Relaxed structures from a DFT study of one Ar atom in amorphous SiO2

They can include metastable forms, forms that only their symmetry keeps from distorting, and reference structures, such as a clean host or a free molecule. Many lattices were held, and may come from another functional. Learned potentials proposed many of the starting structures, and made any amorphous part.

A cell of the film with one added Ar (1 Ar, 72 O and 36 Si atoms), relaxed in r2SCAN+rVV10:
109
Lattice="11.7281 0.0129 -0.0083 0.0129 11.4017 0.174 -0.0083 0.174 11.5722" pbc="T T T"
Si 3.389 1.846 0.227
Si 11.45 8.79 0.242
Si 2.329 10.342 0.235
O 2.434 0.552 0.266
O 3.648 5.275 0.387
Si 5.249 5.383 0.514
O 0.776 9.964 0.537
O 8.768 6.426 0.844
O 7.846 11.154 0.935
O 11.364 3.241 1.026
O 3.236 9.521 1.3
O 10.826 8.031 1.544
O 5.845 9.457 1.509
O 3.84 2.461 1.666
Si 9.332 7.484 1.934
Si 7.326 9.976 1.915
O 8.333 8.737 2.03
O 5.47 5.655 2.097
Ar 2.011 7.066 2.342
Si 4.472 9.861 2.276
Si 0.053 3.642 2.53
O 4.378 11.438 2.504
Si 4.506 1.534 2.822
O 1.609 3.309 2.769
O 11.537 5.232 2.864
O 6.09 1.779 3.068
O 8.713 1.339 3.343
O 9.432 6.689 3.345
O 7.154 10.665 3.373
O 10.851 2.785 3.494
Si 4.954 5.548 3.642
Si 7.236 0.789 3.691
O 3.841 4.391 3.791
O 4.44 9.258 3.76
Si 2.703 3.261 3.966
Si 10.758 6.037 4.03
O 3.548 1.864 4.087
Si 9.447 2.517 4.185
O 8.368 3.736 4.186
O 4.251 6.821 4.329
O 6.31 5.353 4.485
O 11.478 7.293 4.785
Si 4.134 8.275 4.991
Si 7.343 4.419 5.249
O 10.494 4.969 5.235
O 7.034 0.769 5.287
O 1.817 3.38 5.309
O 2.643 8.628 5.533
O 9.758 2.086 5.704
O 6.463 3.274 5.976
O 9.59 8.813 5.985
Si 10.918 7.898 6.196
O 5.121 8.426 6.271
O 8.184 5.249 6.366
Si 6.683 1.768 6.501
Si 9.777 5.266 6.676
Si 2.071 3.706 6.857
O 2.237 5.319 6.932
O 0.408 8.672 6.917
O 9.392 11.128 6.916
Si 2.016 8.82 7.012
Si 9.393 1.282 7.055
O 10.345 6.699 7.133
Si 8.826 9.653 7.143
O 5.331 1.237 7.153
O 7.208 9.602 7.183
O 3.413 3.013 7.376
O 7.919 1.75 7.55
Si 5.811 8.907 7.654
O 2.39 10.236 7.7
O 0.862 3.221 7.799
O 10.127 4.189 7.809
O 2.704 7.682 7.973
O 10.516 1.626 8.156
Si 4.373 2.026 8.181
Si 2.227 6.178 8.292
Si 11.133 3.094 8.445
O 4.864 9.931 8.503
O 9.326 9.124 8.597
O 6.135 7.656 8.66
O 0.709 6.266 8.84
O 3.531 0.827 8.872
Si 3.433 10.612 8.896
O 5.314 2.948 9.144
O 3.078 5.392 9.427
O 11.213 3.27 10.038
O 7.892 6.11 9.978
O 8.472 11.197 10.029
Si 6.824 7.341 10.097
Si 8.878 9.621 10.065
O 2.831 10.109 10.318
Si 0.262 6.425 10.376
O 10.429 6.177 10.453
O 7.624 8.699 10.563
O 7.315 2.032 10.698
Si 5.882 2.748 10.656
O 2.686 3.206 10.935
Si 2.625 4.826 10.892
O 0.552 7.917 10.905
O 10.139 9.517 11.048
Si 8.325 0.843 11.096
Si 9.024 5.735 11.074
O 4.85 1.63 11.232
O 1.145 5.373 11.238
O 5.771 6.835 11.225
Si 10.343 3.086 11.392
O 9.113 4.158 11.407
O 9.72 1.59 11.472
O 5.884 4.163 11.482

A cell of the film with one added Ar (1 Ar, 72 O and 36 Si atoms), relaxed in r2SCAN+rVV10:
109
Lattice="11.7281 0.0129 -0.0083 0.0129 11.4017 0.174 -0.0083 0.174 11.5722" pbc="T T T"
O 2.454 0.538 0.238
Si 3.391 1.845 0.199
Si 11.458 8.797 0.193
Si 2.346 10.327 0.216
O 3.635 5.294 0.374
Si 5.24 5.395 0.484
O 0.779 9.977 0.471
O 8.786 6.454 0.806
O 7.836 11.159 0.905
O 11.368 3.29 0.987
O 3.207 9.483 1.313
O 10.852 8.054 1.511
O 5.842 9.452 1.501
O 3.834 2.461 1.639
Si 9.356 7.506 1.899
Si 7.326 9.982 1.893
O 8.347 8.752 2.005
O 5.476 5.648 2.069
Si 4.462 9.854 2.264
Si 0.068 3.686 2.492
O 4.368 11.437 2.454
O 1.601 3.275 2.744
Si 4.497 1.527 2.79
O 11.643 5.289 2.845
O 6.08 1.78 3.026
O 8.705 1.378 3.293
O 9.476 6.698 3.299
O 7.166 10.68 3.349
O 10.812 2.873 3.44
Si 4.921 5.561 3.601
Si 7.237 0.808 3.653
O 3.833 4.381 3.757
O 4.448 9.294 3.764
Ar 0.515 11.064 3.836
Si 2.699 3.248 3.939
Si 10.808 6.071 3.994
O 3.546 1.853 4.061
Si 9.421 2.567 4.137
O 8.327 3.772 4.149
O 4.161 6.843 4.216
O 6.259 5.404 4.487
O 11.505 7.329 4.763
Si 4.106 8.271 4.953
O 7.039 0.805 5.248
Si 7.312 4.458 5.22
O 10.5 5 5.188
O 1.817 3.378 5.284
O 2.63 8.643 5.517
O 9.747 2.116 5.649
O 6.441 3.307 5.949
O 9.6 8.84 5.942
Si 10.923 7.924 6.169
O 5.108 8.366 6.23
O 8.18 5.278 6.324
Si 6.679 1.799 6.463
Si 9.775 5.29 6.627
Si 2.074 3.707 6.83
O 2.261 5.319 6.905
O 0.402 8.692 6.913
O 9.362 11.154 6.866
Si 9.385 1.309 7.001
Si 2.011 8.829 7
O 5.337 1.244 7.118
O 10.34 6.721 7.095
O 7.196 9.585 7.111
Si 8.813 9.671 7.092
O 3.407 3.001 7.352
O 7.919 1.789 7.507
Si 5.807 8.884 7.599
O 2.384 10.24 7.697
O 0.861 3.239 7.773
O 10.125 4.207 7.758
O 2.704 7.686 7.952
O 10.515 1.644 8.098
Si 4.378 2.022 8.153
Si 2.237 6.178 8.265
Si 11.124 3.111 8.403
O 4.868 9.921 8.442
O 6.136 7.65 8.622
O 9.307 9.152 8.552
O 0.713 6.258 8.801
O 3.55 0.818 8.852
Si 3.451 10.604 8.875
O 5.318 2.951 9.111
O 3.084 5.397 9.407
O 11.191 3.28 9.999
O 7.889 6.124 9.952
Si 8.871 9.635 10.027
O 8.48 11.216 10.007
Si 6.819 7.351 10.065
Si 0.263 6.426 10.336
O 2.885 10.093 10.311
O 10.43 6.183 10.407
O 7.613 8.717 10.523
Si 5.882 2.759 10.625
O 7.317 2.048 10.676
O 2.686 3.212 10.915
Si 2.624 4.833 10.873
O 0.559 7.919 10.862
Si 9.027 5.752 11.042
O 10.136 9.506 11.003
Si 8.327 0.858 11.077
O 4.853 1.64 11.203
O 1.141 5.378 11.206
O 5.764 6.846 11.195
Si 10.339 3.107 11.366
O 5.871 4.177 11.443
O 9.106 4.177 11.383
O 9.718 1.609 11.463

A cell of the film with one added Ar (1 Ar, 72 O and 36 Si atoms), relaxed in r2SCAN+rVV10:
109
Lattice="11.7281 0.0129 -0.0083 0.0129 11.4017 0.174 -0.0083 0.174 11.5722" pbc="T T T"
O 2.518 0.465 0.245
Si 3.422 1.795 0.211
Si 11.508 8.749 0.267
Si 2.415 10.246 0.27
O 3.656 5.244 0.366
Si 5.257 5.369 0.485
O 0.849 9.91 0.56
O 8.772 6.454 0.911
O 7.869 11.172 0.956
O 11.373 3.26 1.125
O 3.274 9.431 1.39
O 10.896 8.005 1.581
O 5.909 9.431 1.559
O 3.811 2.437 1.654
Si 7.383 9.992 1.948
Si 9.39 7.501 1.984
O 5.464 5.617 2.074
O 8.421 8.78 2.073
Si 4.531 9.838 2.321
O 4.422 11.424 2.47
Si 0.084 3.661 2.629
Si 4.537 1.524 2.782
O 1.622 3.255 2.856
O 6.124 1.803 2.957
O 11.659 5.267 2.971
O 8.713 1.426 3.413
O 9.503 6.71 3.394
O 7.218 10.702 3.393
O 10.843 2.866 3.617
Si 4.915 5.573 3.608
Si 7.236 0.839 3.673
O 3.858 4.373 3.832
O 4.538 9.315 3.836
Si 2.752 3.211 4.02
O 3.63 1.835 4.086
O 8.347 3.882 4.142
Si 10.829 6.08 4.101
Si 9.397 2.64 4.245
O 4.134 6.86 4.187
O 6.27 5.505 4.481
O 11.542 7.349 4.836
Si 4.145 8.261 4.981
O 6.896 0.833 5.245
Si 7.31 4.543 5.211
O 10.505 5.043 5.324
O 1.896 3.248 5.383
O 2.67 8.639 5.54
O 9.561 2.265 5.806
O 6.407 3.379 5.88
O 9.705 9.001 5.961
Si 10.958 8.001 6.215
O 8.139 5.356 6.348
O 5.139 8.296 6.27
Si 6.488 1.863 6.411
Si 9.719 5.399 6.72
Si 1.928 3.641 6.929
O 2.124 5.253 6.949
O 5.073 1.396 6.972
O 0.462 8.717 6.971
Si 2.075 8.799 7.033
O 9.276 11.264 6.959
Si 9.148 1.411 7.119
O 10.276 6.848 7.137
O 7.248 9.524 7.106
Si 8.852 9.734 7.131
O 7.632 1.774 7.552
Si 5.878 8.813 7.619
O 3.144 2.971 7.712
O 0.59 3.194 7.697
O 2.525 10.175 7.745
O 10.006 4.405 7.945
O 2.72 7.609 7.954
Si 4.292 2.007 8.241
O 10.139 1.836 8.301
Si 2.191 6.132 8.295
Si 10.941 3.217 8.508
O 4.982 9.854 8.504
O 6.22 7.577 8.633
O 9.366 9.2 8.58
O 0.682 6.25 8.869
O 3.659 0.714 8.975
Si 3.56 10.51 8.955
O 5.333 2.895 9.13
Ar 0.302 11.317 9.348
O 3.058 5.351 9.419
O 7.931 6.088 10.037
O 11.19 3.34 10.096
Si 6.865 7.32 10.1
Si 8.928 9.616 10.075
O 8.546 11.198 10.076
Si 0.284 6.393 10.422
O 2.983 9.973 10.381
O 7.66 8.692 10.539
Si 5.922 2.734 10.642
O 10.452 6.186 10.554
O 7.367 2.041 10.691
O 2.706 3.148 10.915
Si 2.634 4.772 10.885
O 0.624 7.875 10.946
Si 8.373 0.858 11.125
O 10.182 9.442 11.065
Si 9.042 5.742 11.16
O 5.78 6.833 11.212
O 4.909 1.624 11.258
O 1.159 5.314 11.255
O 5.907 4.162 11.443
O 9.757 1.608 11.536
Si 10.361 3.114 11.478
O 9.121 4.172 11.522

A cell of the film (72 O and 36 Si atoms), relaxed in r2SCAN+rVV10:
108
Lattice="11.7281 0.0129 -0.0083 0.0129 11.4017 0.174 -0.0083 0.174 11.5722" pbc="T T T"
Si 3.396 1.829 0.228
Si 11.466 8.78 0.217
O 2.462 0.519 0.268
Si 2.356 10.306 0.25
O 3.639 5.278 0.402
Si 5.244 5.381 0.514
O 0.791 9.955 0.505
O 8.782 6.441 0.84
O 7.837 11.15 0.937
O 11.364 3.284 1.024
O 3.218 9.467 1.351
O 10.859 8.028 1.53
O 5.853 9.434 1.54
O 3.835 2.447 1.668
Si 9.362 7.492 1.928
Si 7.335 9.972 1.927
O 8.363 8.746 2.035
O 5.476 5.635 2.099
Si 4.473 9.84 2.3
Si 0.069 3.675 2.53
O 4.381 11.423 2.485
Si 4.503 1.516 2.818
O 1.603 3.261 2.775
O 11.649 5.277 2.887
O 6.084 1.773 3.054
O 8.705 1.377 3.325
O 9.481 6.688 3.331
O 7.176 10.672 3.381
O 10.814 2.864 3.48
Si 4.918 5.551 3.631
Si 7.24 0.802 3.683
O 3.836 4.366 3.789
O 4.457 9.284 3.802
Si 2.701 3.233 3.969
Si 10.809 6.06 4.032
O 3.549 1.838 4.089
Si 9.419 2.564 4.173
O 8.324 3.77 4.183
O 4.15 6.832 4.239
O 6.256 5.404 4.52
O 11.507 7.315 4.803
Si 4.109 8.257 4.986
O 10.495 4.991 5.227
O 7.036 0.8 5.278
O 1.82 3.362 5.315
Si 7.307 4.455 5.253
O 2.636 8.637 5.555
O 9.739 2.113 5.686
O 6.432 3.301 5.976
O 9.606 8.837 5.974
Si 10.923 7.913 6.207
O 5.114 8.336 6.261
O 8.173 5.272 6.36
Si 6.671 1.794 6.492
Si 9.767 5.282 6.665
Si 2.069 3.693 6.862
O 2.264 5.303 6.933
O 9.352 11.15 6.901
Si 9.375 1.305 7.037
O 0.405 8.676 6.95
Si 2.013 8.815 7.038
O 5.328 1.236 7.143
O 10.332 6.714 7.132
O 7.197 9.569 7.135
Si 8.813 9.663 7.122
O 3.394 2.981 7.395
O 7.907 1.785 7.54
Si 5.811 8.865 7.627
O 2.384 10.224 7.74
O 0.847 3.232 7.799
O 10.114 4.202 7.799
O 2.704 7.668 7.986
O 10.502 1.638 8.136
Si 4.376 2.007 8.188
Si 2.238 6.16 8.295
Si 11.115 3.105 8.438
O 4.872 9.903 8.466
O 9.306 9.143 8.581
O 6.143 7.636 8.654
O 0.713 6.234 8.829
O 3.558 0.798 8.892
Si 3.458 10.585 8.911
O 5.318 2.937 9.141
O 3.086 5.377 9.436
O 11.192 3.271 10.034
O 7.894 6.112 9.983
O 8.485 11.204 10.04
Si 6.824 7.339 10.098
Si 8.876 9.624 10.059
O 2.9 10.07 10.348
O 10.433 6.17 10.447
Si 0.267 6.41 10.365
O 7.619 8.705 10.557
O 7.322 2.037 10.703
Si 5.886 2.747 10.655
O 2.688 3.194 10.944
Si 2.627 4.815 10.902
O 0.567 7.905 10.881
O 10.146 9.495 11.03
Si 8.33 0.847 11.109
Si 9.028 5.74 11.076
O 4.86 1.627 11.235
O 1.145 5.363 11.237
O 5.768 6.834 11.227
Si 10.339 3.098 11.401
O 9.104 4.165 11.416
O 9.721 1.599 11.497
O 5.876 4.165 11.473

A cell of the film (72 O and 36 Si atoms), relaxed in r2SCAN+rVV10:
108
Lattice="11.5768 0.2785 -0.1733 0.2785 11.6497 -0.3982 -0.1733 -0.3982 12.0152" pbc="T T T"
O 3.802 11.727 -0.443
O 2.837 7.275 -0.093
O 5.141 8.745 -0.084
Si 1.229 6.989 0.002
Si 5.306 3.133 0.099
O 0.288 8.32 0.109
Si 11.193 0.371 0.212
Si 0.322 3.057 0.575
Si 3.818 8.291 0.735
O 11.553 1.813 0.831
O 4.298 4.178 0.847
O 2.905 9.645 0.799
O 10.866 10.901 0.805
O 9.371 8.605 0.965
Si 10.857 9.3 1.012
O 1.825 3.349 1.071
O 10.868 4.338 1.106
O 5.781 2.049 1.228
O 1.042 6.279 1.425
Si 3.123 3.78 1.909
O 7.095 7.465 1.989
O 9.401 6.209 2.08
O 4.392 7.661 2.122
Si 8.698 7.655 2.124
Si 10.436 5.047 2.477
O 11.307 9.14 2.567
Si 5.129 1.794 2.716
O 3.681 2.527 2.767
O 2.753 4.993 2.916
Si 1.474 5.99 2.944
Si 5.815 7.864 2.921
O 4.865 0.249 3.134
O 5.968 9.444 3.192
O 9.743 3.929 3.37
O 0.128 5.298 3.53
O 9.023 8.34 3.574
O 6.145 2.528 3.734
O 1.824 7.329 3.766
Si 10.369 9.186 3.9
Si 5.464 10.794 3.889
O 5.869 6.998 4.294
O 9.919 10.678 4.296
O 9.412 1.665 4.523
Si 9.454 3.268 4.783
O 6.654 11.429 4.756
O 4.28 10.384 4.911
O 11.275 8.493 5.041
Si 6.446 3.279 5.126
O 7.976 3.778 5.207
Si 1.284 7.886 5.195
O 5.484 4.563 5.303
Si 9.568 0.401 5.515
O 2.067 9.233 5.597
Si 5.629 6.144 5.656
O 10.547 3.683 5.928
Si 3.251 10.182 6.137
O 1.564 6.682 6.228
O 6.248 2.191 6.309
O 4.245 6.687 6.298
O 10.919 0.615 6.373
Si 6.724 0.653 6.452
O 8.329 0.452 6.581
O 6.84 6.271 6.739
O 2.443 0.01 6.906
Si 2.872 6.347 7.101
Si 10.277 3.92 7.529
O 2.856 4.795 7.463
O 9.06 4.951 7.533
O 3.83 9.526 7.516
O 5.928 0.112 7.748
Si 10.894 1.116 7.913
O 3.229 2.318 7.953
Si 7.854 5.903 7.956
O 9.947 2.43 8.116
Si 2.362 0.979 8.185
O 10.626 11.491 8.336
O 2.761 7.278 8.421
O 7.152 9.54 8.382
O 0.809 1.3 8.485
O 11.468 4.527 8.455
O 8.518 7.287 8.482
Si 3.283 3.781 8.635
Si 6.743 11.072 8.699
Si 3.6 8.597 8.835
O 4.734 4.179 9.198
O 7.144 5.084 9.16
O 5.048 8.075 9.319
Si 8.115 8.606 9.304
O 2.948 0.251 9.488
Si 9.548 11.174 9.489
O 7.815 0.168 9.591
O 9.383 9.554 9.695
O 2.217 3.873 9.842
O 5.623 11.165 9.852
Si 0.649 4.183 10.066
Si 5.931 4.706 10.144
O 2.83 9.294 10.08
O 7.287 8.135 10.626
Si 4.026 0.353 10.671
Si 5.747 7.651 10.712
O 0.551 5.625 10.826
O 5.571 6.063 10.941
O 4.352 1.894 10.97
O 0.054 2.987 11
O 9.835 0.258 11.188
O 6.25 3.587 11.294
O 1.054 10.73 11.324
Si 2.539 10.133 11.45

A cell of the film with one added Ar (1 Ar, 72 O and 36 Si atoms), relaxed in r2SCAN+rVV10:
109
Lattice="11.5768 0.2785 -0.1733 0.2785 11.6497 -0.3982 -0.1733 -0.3982 12.0152" pbc="T T T"
O 3.808 11.728 -0.449
O 2.859 7.276 -0.093
O 5.15 8.762 -0.084
Si 1.252 6.987 -0.004
Si 5.28 3.151 0.102
O 0.321 8.325 0.095
Si 11.182 0.368 0.223
Si 0.306 3.055 0.584
Si 3.829 8.301 0.736
Ar 7.608 11.077 0.677
O 11.514 1.817 0.847
O 4.258 4.186 0.842
O 2.907 9.65 0.798
O 10.865 10.877 0.8
O 9.424 8.521 0.958
Si 10.881 9.275 1.006
O 1.804 3.33 1.104
O 10.864 4.37 1.084
O 5.756 2.082 1.242
O 1.052 6.287 1.422
Si 3.104 3.783 1.924
O 7.098 7.487 1.988
O 9.343 6.151 2.147
Si 8.705 7.628 2.134
O 4.401 7.68 2.127
Si 10.44 5.028 2.484
O 11.327 9.135 2.564
Si 5.116 1.807 2.73
O 3.674 2.546 2.795
O 2.743 5.001 2.927
Si 1.471 6.005 2.945
Si 5.823 7.879 2.927
O 4.844 0.259 3.137
O 5.976 9.458 3.209
O 9.841 3.842 3.358
O 0.119 5.325 3.527
O 9.036 8.342 3.566
O 6.145 2.519 3.748
O 1.832 7.341 3.765
Si 10.382 9.184 3.892
Si 5.462 10.811 3.894
O 5.875 7.005 4.295
O 9.936 10.678 4.283
O 9.368 1.653 4.569
Si 9.469 3.258 4.784
O 6.649 11.466 4.751
O 4.285 10.394 4.92
O 11.279 8.494 5.041
Si 6.477 3.295 5.117
O 7.996 3.836 5.136
Si 1.289 7.893 5.194
O 5.493 4.563 5.303
Si 9.568 0.378 5.534
O 2.065 9.244 5.592
Si 5.633 6.145 5.654
O 10.545 3.673 5.942
Si 3.247 10.192 6.136
O 1.568 6.69 6.226
O 6.343 2.218 6.322
O 4.248 6.685 6.298
O 10.924 0.604 6.382
Si 6.745 0.658 6.459
O 8.337 0.383 6.609
O 6.838 6.27 6.743
O 2.435 0.018 6.902
Si 2.874 6.351 7.1
Si 10.268 3.908 7.541
O 2.846 4.798 7.463
O 9.042 4.929 7.542
O 3.819 9.536 7.517
O 5.926 0.129 7.746
Si 10.898 1.11 7.921
O 3.233 2.321 7.941
Si 7.851 5.902 7.96
O 9.94 2.416 8.125
Si 2.362 0.986 8.181
O 10.64 11.484 8.349
O 2.763 7.28 8.421
O 7.151 9.544 8.374
O 0.81 1.31 8.487
O 11.455 4.522 8.468
O 8.525 7.288 8.467
Si 3.282 3.781 8.628
Si 6.744 11.077 8.692
Si 3.59 8.606 8.836
O 4.733 4.184 9.188
O 7.138 5.103 9.175
O 5.041 8.098 9.318
Si 8.114 8.604 9.291
O 2.95 0.257 9.483
Si 9.549 11.169 9.491
O 7.818 0.168 9.587
O 9.381 9.549 9.692
O 2.217 3.858 9.836
O 5.624 11.172 9.844
Si 0.652 4.173 10.07
Si 5.916 4.719 10.147
O 2.813 9.299 10.079
O 7.286 8.121 10.609
Si 4.027 0.358 10.666
Si 5.74 7.66 10.706
O 0.57 5.617 10.828
O 5.541 6.075 10.936
O 4.347 1.9 10.968
O 0.062 2.975 11.005
O 9.826 0.249 11.195
O 6.228 3.607 11.305
O 1.056 10.752 11.339
Si 2.537 10.14 11.452

A cell of the film with one added Ar (1 Ar, 72 O and 36 Si atoms), relaxed in r2SCAN+rVV10:
109
Lattice="11.5768 0.2785 -0.1733 0.2785 11.6497 -0.3982 -0.1733 -0.3982 12.0152" pbc="T T T"
O 2.832 7.254 -0.069
O 5.123 8.734 -0.084
Si 1.223 6.979 0.01
Si 5.296 3.139 0.09
O 0.293 8.316 0.117
Si 11.192 0.372 0.212
Si 0.342 3.051 0.581
Si 3.805 8.287 0.743
O 11.597 1.8 0.833
O 2.882 9.636 0.784
O 10.869 10.9 0.804
O 4.305 4.189 0.852
O 9.382 8.596 0.965
Si 10.862 9.3 1.016
O 1.838 3.354 1.088
O 10.866 4.311 1.109
O 5.784 2.053 1.215
O 1.016 6.254 1.423
Si 3.137 3.788 1.92
O 7.1 7.473 1.972
O 9.401 6.195 2.078
Si 8.705 7.645 2.12
O 4.393 7.673 2.132
Si 10.435 5.03 2.477
O 11.305 9.154 2.574
Si 5.149 1.801 2.711
O 3.706 2.542 2.781
O 2.759 5.002 2.921
Si 1.466 5.979 2.94
Si 5.827 7.872 2.912
O 4.879 0.258 3.131
O 5.975 9.452 3.188
O 9.736 3.919 3.378
O 0.127 5.278 3.533
O 9.026 8.327 3.571
O 6.183 2.526 3.718
O 1.813 7.331 3.74
Si 10.367 9.176 3.907
Si 5.466 10.8 3.887
O 5.905 7.005 4.281
O 9.91 10.661 4.328
O 9.44 1.652 4.535
Si 9.471 3.255 4.794
O 6.654 11.422 4.765
O 4.274 10.398 4.903
O 11.276 8.466 5.036
Si 6.462 3.273 5.118
O 7.995 3.752 5.237
Si 1.291 7.881 5.176
O 5.515 4.568 5.276
Si 9.564 0.391 5.535
Si 5.666 6.145 5.637
O 2.056 9.242 5.56
O 10.562 3.685 5.935
Si 3.235 10.185 6.12
O 1.608 6.683 6.204
O 6.223 2.189 6.297
O 4.28 6.683 6.273
O 10.906 0.596 6.408
Si 6.71 0.656 6.457
O 8.316 0.465 6.59
O 6.87 6.275 6.727
O 2.414 0.004 6.901
Si 2.913 6.328 7.073
O 2.876 4.771 7.415
Si 10.289 3.933 7.533
O 9.097 4.994 7.544
O 3.802 9.514 7.496
O 5.911 0.126 7.755
Si 10.872 1.122 7.94
O 3.212 2.303 7.944
Si 7.871 5.924 7.961
O 9.938 2.448 8.124
Si 2.341 0.969 8.183
Ar 11.543 8.311 8.32
O 2.835 7.222 8.417
O 7.147 9.571 8.399
O 10.588 11.514 8.377
O 0.793 1.294 8.505
O 11.491 4.523 8.455
O 8.499 7.32 8.502
Si 3.29 3.772 8.606
Si 6.726 11.1 8.712
Si 3.603 8.586 8.821
O 4.754 4.156 9.15
O 7.156 5.088 9.151
O 5.063 8.12 9.315
Si 8.09 8.632 9.337
O 2.938 0.238 9.479
Si 9.507 11.217 9.534
O 7.783 0.219 9.613
O 2.241 3.896 9.825
O 9.321 9.606 9.776
O 5.608 11.182 9.866
Si 0.671 4.183 10.065
Si 5.926 4.702 10.115
O 2.809 9.266 10.062
O 7.269 8.132 10.649
Si 4 0.356 10.674
Si 5.728 7.65 10.709
O 0.554 5.623 10.825
O 5.534 6.059 10.897
O 4.314 1.899 10.98
O 0.088 2.985 11.005
O 9.808 0.302 11.226
O 6.235 3.587 11.273
O 1.024 10.706 11.289
Si 2.513 10.113 11.427
O 3.595 11.315 11.56

A cell of the film with one added Ar (1 Ar, 72 O and 36 Si atoms), relaxed in r2SCAN+rVV10:
109
Lattice="11.5768 0.2785 -0.1733 0.2785 11.6497 -0.3982 -0.1733 -0.3982 12.0152" pbc="T T T"
O 2.834 7.324 -0.072
O 5.135 8.798 -0.058
O 3.524 0.116 -0.027
Si 1.226 7.038 0.022
Si 5.284 3.177 0.12
O 0.283 8.369 0.124
Si 11.173 0.418 0.235
Si 0.303 3.105 0.598
O 11.503 1.869 0.849
Si 3.812 8.34 0.759
O 2.895 9.692 0.824
O 10.844 10.942 0.821
O 4.271 4.217 0.866
O 9.367 8.637 0.984
Si 10.849 9.341 1.027
O 1.808 3.37 1.104
O 10.869 4.408 1.124
O 5.762 2.094 1.248
O 1.04 6.331 1.447
Si 3.104 3.817 1.936
O 7.087 7.512 2.014
O 9.382 6.247 2.12
O 4.384 7.709 2.146
Si 8.69 7.699 2.15
Si 10.434 5.097 2.503
O 11.305 9.181 2.581
Si 5.117 1.837 2.739
O 3.671 2.573 2.8
O 2.737 5.033 2.939
Si 5.807 7.909 2.946
Si 1.468 6.042 2.966
O 4.851 0.292 3.155
O 5.962 9.49 3.216
O 9.766 3.956 3.387
O 0.119 5.361 3.556
O 9.019 8.391 3.594
Ar 1.282 0.266 3.707
O 6.14 2.567 3.752
O 1.827 7.379 3.787
Si 10.368 9.234 3.914
Si 5.461 10.841 3.912
O 5.858 7.044 4.318
O 9.924 10.728 4.306
O 9.408 1.71 4.549
Si 9.456 3.312 4.802
O 6.658 11.482 4.766
O 4.287 10.432 4.944
Si 6.448 3.325 5.139
O 11.274 8.545 5.058
O 7.975 3.834 5.204
Si 1.282 7.936 5.214
O 5.478 4.603 5.319
Si 9.57 0.444 5.535
O 2.067 9.281 5.613
Si 5.618 6.184 5.677
O 10.538 3.73 5.955
O 1.554 6.732 6.248
Si 3.247 10.23 6.16
O 6.265 2.239 6.328
O 4.234 6.723 6.321
O 10.921 0.66 6.393
Si 6.728 0.697 6.468
O 8.331 0.484 6.601
O 6.826 6.309 6.763
O 2.436 0.058 6.926
Si 2.859 6.391 7.123
O 2.832 4.838 7.485
O 3.815 9.572 7.542
Si 10.264 3.959 7.556
O 9.036 4.978 7.561
O 5.924 0.154 7.757
Si 10.891 1.155 7.935
O 3.222 2.364 7.974
Si 7.838 5.94 7.98
O 9.941 2.467 8.14
Si 2.356 1.024 8.207
O 10.626 11.524 8.35
O 2.75 7.321 8.444
O 7.142 9.579 8.393
O 0.804 1.344 8.511
O 11.45 4.576 8.481
O 8.507 7.324 8.5
Si 3.267 3.826 8.656
Si 6.737 11.112 8.709
Si 3.582 8.643 8.861
O 4.716 4.234 9.218
O 7.127 5.131 9.189
O 5.031 8.13 9.346
Si 8.103 8.645 9.318
O 2.943 0.291 9.506
Si 9.542 11.208 9.499
O 7.812 0.206 9.596
O 9.375 9.589 9.704
O 2.202 3.912 9.863
O 5.621 11.211 9.865
Si 0.637 4.23 10.089
O 2.806 9.338 10.104
Si 5.909 4.757 10.169
O 7.275 8.18 10.642
Si 4.022 0.393 10.688
Si 5.733 7.702 10.735
O 0.547 5.672 10.849
O 4.339 1.936 10.986
O 0.042 3.034 11.023
O 5.551 6.115 10.965
O 9.823 0.292 11.198
O 6.224 3.637 11.318
O 1.048 10.792 11.364
Si 2.529 10.181 11.476
